Relaxed surfaces of AgInSiTe4 (I-4)

Miller indices refer to the conventional cell with roughly a = 6.4 Å, c = 11.6 Å. A slab's termination, or an adsorbate's site, needn't be the most stable one. Unless it was free, the lattice is the bulk crystal's, which may come from another functional.

A (101) slab (3 Ag, 3 In, 3 Si and 12 Te atoms), relaxed in r2SCAN+rVV10 with the first 7 atoms held:
21
Lattice="6.4133 0 0 -3.2067 6.4768 0 0 0 29.4596" pbc="T T F"
Te 1.591 5.486 12.772
Ag 3.207 3.302 13.324
Te 1.646 1.09 13.923
Si 0 5.746 14.717
Te -1.591 3.941 15.484
In 0 1.714 16.11
Te 1.561 5.991 16.687
Te 4.577 2.055 7.044
Te 1.683 4.248 8.314
Ag 6.061 0.238 8.364
Si 3.292 2.437 9.078
Te 1.7 0.691 10.057
In 0.013 4.866 10.459
Te 4.772 2.719 11.135
Te 1.419 2.025 18.58
Ag 0.115 6.395 19.025
Te -1.594 4.198 19.254
Si -0.269 2.395 20.456
In 2.385 4.652 20.527
Te 4.579 0.662 21.379
Te 1.122 3.035 22.409

A (100) slab (4 Ag, 4 In, 4 Si and 16 Te atoms), relaxed in r2SCAN+rVV10:
28
Lattice="6.4133 0 0 0 11.2545 0 0 0 27.2017" pbc="T T F"
Te 1.482 7.005 6.999
Te 5.246 9.935 7.211
Si 0.225 8.341 8.558
Ag 2.907 6.131 9.11
In 3.713 10.641 9.349
Te 4.787 1.753 10.336
Te 4.983 7.376 10.29
Te 1.682 4.038 10.383
Te 1.52 9.484 10.482
Ag 6.35 0.044 11.85
Si 3.205 2.846 12.006
In 0.003 5.653 11.967
Te 1.625 1.565 13.477
Te 4.755 4.065 13.584
Te 4.865 9.692 13.618
Te 1.582 7.192 13.725
In 3.204 0.025 15.235
Si 0.002 8.474 15.196
Ag 3.27 5.672 15.351
Te 1.687 3.857 16.72
Te 1.525 9.665 16.819
Te 4.637 1.749 16.911
Te 4.833 7.38 16.866
In 5.907 5.013 17.852
Ag 0.299 0.503 18.092
Si 2.982 2.713 18.643
Te 4.374 4.308 19.99
Te 1.724 1.377 20.202

A (211) slab (4 Ag, 4 In, 4 Si and 16 Te atoms), relaxed in r2SCAN+rVV10 with the first 10 atoms held:
28
Lattice="7.2271 0 0 -1.3096 11.5229 0 0 0 25.1921" pbc="T T F"
Te 5.622 3.31 11.107
In 5.918 9.738 11.369
Te 3.216 10.455 11.633
Si 5.15 5.6 12.064
Te 2.826 6.518 12.433
Ag 4.382 1.461 12.759
Te 1.707 2.117 13.081
Te -0.069 9.803 13.886
In 1.536 4.707 14.148
Te 6.062 5.424 14.413
Te 4.881 0.692 7.805
Te 2.783 8.365 8.108
Te 1.599 4.266 8.378
In 3.75 2.854 9.026
Si 2.408 10.48 9.198
Te -0.073 11.192 9.323
Ag 1.724 6.583 9.886
Ag 1.025 2.29 10.19
Te 6.2 7.116 10.383
Si 0.674 0.577 14.817
Te 5.594 1.479 15.294
In 2.549 10.87 15.701
Ag -0.689 7.754 15.809
Te 3.557 8.329 15.908
Te 2.164 4.697 16.897
Te 1.812 0.656 17.024
Si 1.671 7.1 16.993
Te 0.084 8.159 18.413

A (110) slab (3 Ag, 3 In, 3 Si and 12 Te atoms), relaxed in r2SCAN+rVV10 with the first 7 atoms held:
21
Lattice="7.2271 0 0 -1.536 7.062 0 0 0 25.7975" pbc="T T F"
Te 4.086 2.481 11.735
Si 3.614 0 11.756
Te -0.246 6.073 11.778
Ag 0 0 14.024
In 2.846 3.531 14.024
Te 3.017 6.333 13.985
Te 0.144 2.768 14.063
Te 4.359 2.319 6.916
Te -0.746 6.008 7.144
Si 5.95 3.748 7.959
Ag 3.41 3.601 9.157
In 0.051 0.178 9.546
Te 0.504 2.943 9.52
Te 3.07 6.338 9.556
Te 4.147 2.565 16.331
Si -0.748 3.566 16.293
Te -0.323 6.064 16.337
Ag 2.766 4.158 18.011
In 6.56 0.075 18.085
Te 0.265 2.749 18.426
Te 2.926 6.368 19.465
